Relaxed surfaces of BeAlB (F-43m)

Miller indices refer to the conventional cell with roughly a = 4.9 Å. A slab's termination, or an adsorbate's site, needn't be the most stable one. Unless it was free, the lattice is the bulk crystal's, which may come from another functional.

A (110) slab (5 Al, 5 B and 5 Be atoms), relaxed in RPBE:
15
Lattice="3.5328 0 0 0 4.9961 0 0 0 20.9856" pbc="T T F"
Al 0 2.448 6.885
B 1.766 1.209 6.977
Be 0 0.15 7.056
Be 1.766 2.469 8.709
B 0 3.727 8.685
Al 1.766 4.974 8.717
Be 0 0.032 10.493
B 1.766 1.237 10.493
Al 0 2.501 10.493
Be 1.766 2.469 12.276
B 0 3.727 12.301
Al 1.766 4.974 12.269
Be 0 0.15 13.93
B 1.766 1.209 14.009
Al 0 2.448 14.101

A (110) slab with CO added as an adsorbate (10 Al, 10 B, 10 Be, 1 C and 1 O atoms), relaxed in RPBE with the first 18 atoms held:
32
Lattice="3.5328 4.9961 0 -3.5328 4.9961 0 0 0 20.9856" pbc="T T F"
Al 0 2.448 5.635
Al 0 7.444 5.635
B -1.766 6.205 5.727
B 1.766 6.205 5.727
Be 0 0.15 5.806
Be 0 5.146 5.806
B 0 3.727 7.435
B 0 8.723 7.435
Al -1.766 4.974 7.467
Al 1.766 4.974 7.467
Be -1.766 7.465 7.459
Be 1.766 7.465 7.459
Be 0 0.032 9.243
Al 0 2.501 9.243
Be 0 5.028 9.243
B -1.766 6.233 9.243
B 1.766 6.233 9.243
Al 0 7.497 9.243
B 0.008 3.754 11.017
Al -1.768 4.978 10.999
Al 1.782 5.004 11.026
Be 1.769 7.461 10.988
B -0.009 8.728 11.001
Be 1.76 2.547 11.082
Be 0.138 5.179 12.848
B 1.781 6.208 12.782
Al 0.163 7.591 12.85
Be -0.018 0.099 12.892
Al -0.197 2.586 12.86
B -1.746 6.35 12.868
C -1.85 4.972 13.514
O -0.726 4.225 13.882

A (110) slab with CO added as an adsorbate (10 Al, 10 B, 10 Be, 1 C and 1 O atoms), relaxed in RPBE with the first 18 atoms held:
32
Lattice="3.5328 4.9961 0 -3.5328 4.9961 0 0 0 20.9856" pbc="T T F"
Al 0 2.448 5.635
Al 0 7.444 5.635
B -1.766 6.205 5.727
B 1.766 6.205 5.727
Be 0 0.15 5.806
Be 0 5.146 5.806
B 0 3.727 7.435
B 0 8.723 7.435
Al -1.766 4.974 7.467
Al 1.766 4.974 7.467
Be -1.766 7.465 7.459
Be 1.766 7.465 7.459
Be 0 0.032 9.243
Al 0 2.501 9.243
Be 0 5.028 9.243
B -1.766 6.233 9.243
B 1.766 6.233 9.243
Al 0 7.497 9.243
Al -1.774 4.941 11.005
Al 1.768 4.945 10.957
Be 1.745 7.436 10.987
B 0.003 3.7 11.09
Be -1.75 7.471 11.057
B 0 8.709 11.054
Be -0.084 0.123 12.599
Be 0.047 5.168 12.553
B 1.74 6.162 12.694
B -1.807 6.138 12.778
Al -0.178 2.447 12.908
Al 0.194 7.541 12.99
C -1.642 7.332 13.731
O 0.91 3.041 14.28

A (110) slab with CO added as an adsorbate (10 Al, 10 B, 10 Be, 1 C and 1 O atoms), relaxed in RPBE with the first 18 atoms held:
32
Lattice="3.5328 4.9961 0 -3.5328 4.9961 0 0 0 20.9856" pbc="T T F"
Al 0 2.448 5.635
Al 0 7.444 5.635
B -1.766 6.205 5.727
B 1.766 6.205 5.727
Be 0 0.15 5.806
Be 0 5.146 5.806
B 0 3.727 7.435
B 0 8.723 7.435
Al -1.766 4.974 7.467
Al 1.766 4.974 7.467
Be -1.766 7.465 7.459
Be 1.766 7.465 7.459
Be 0 0.032 9.243
Al 0 2.501 9.243
Be 0 5.028 9.243
B -1.766 6.233 9.243
B 1.766 6.233 9.243
Al 0 7.497 9.243
B -0.006 3.733 11.032
Al -1.766 4.979 10.959
Al 1.766 4.965 11.03
Be -1.766 7.47 10.995
B 0.006 8.729 11.032
Be -1.766 2.512 11.079
Be -3.398 5.056 12.689
Be -0.134 5.055 12.688
B -1.766 6.199 12.722
B 1.766 6.23 12.829
Al 0.143 2.586 12.933
Al -0.142 7.581 12.933
C 1.771 6.003 14.274
O 1.775 5.853 15.436
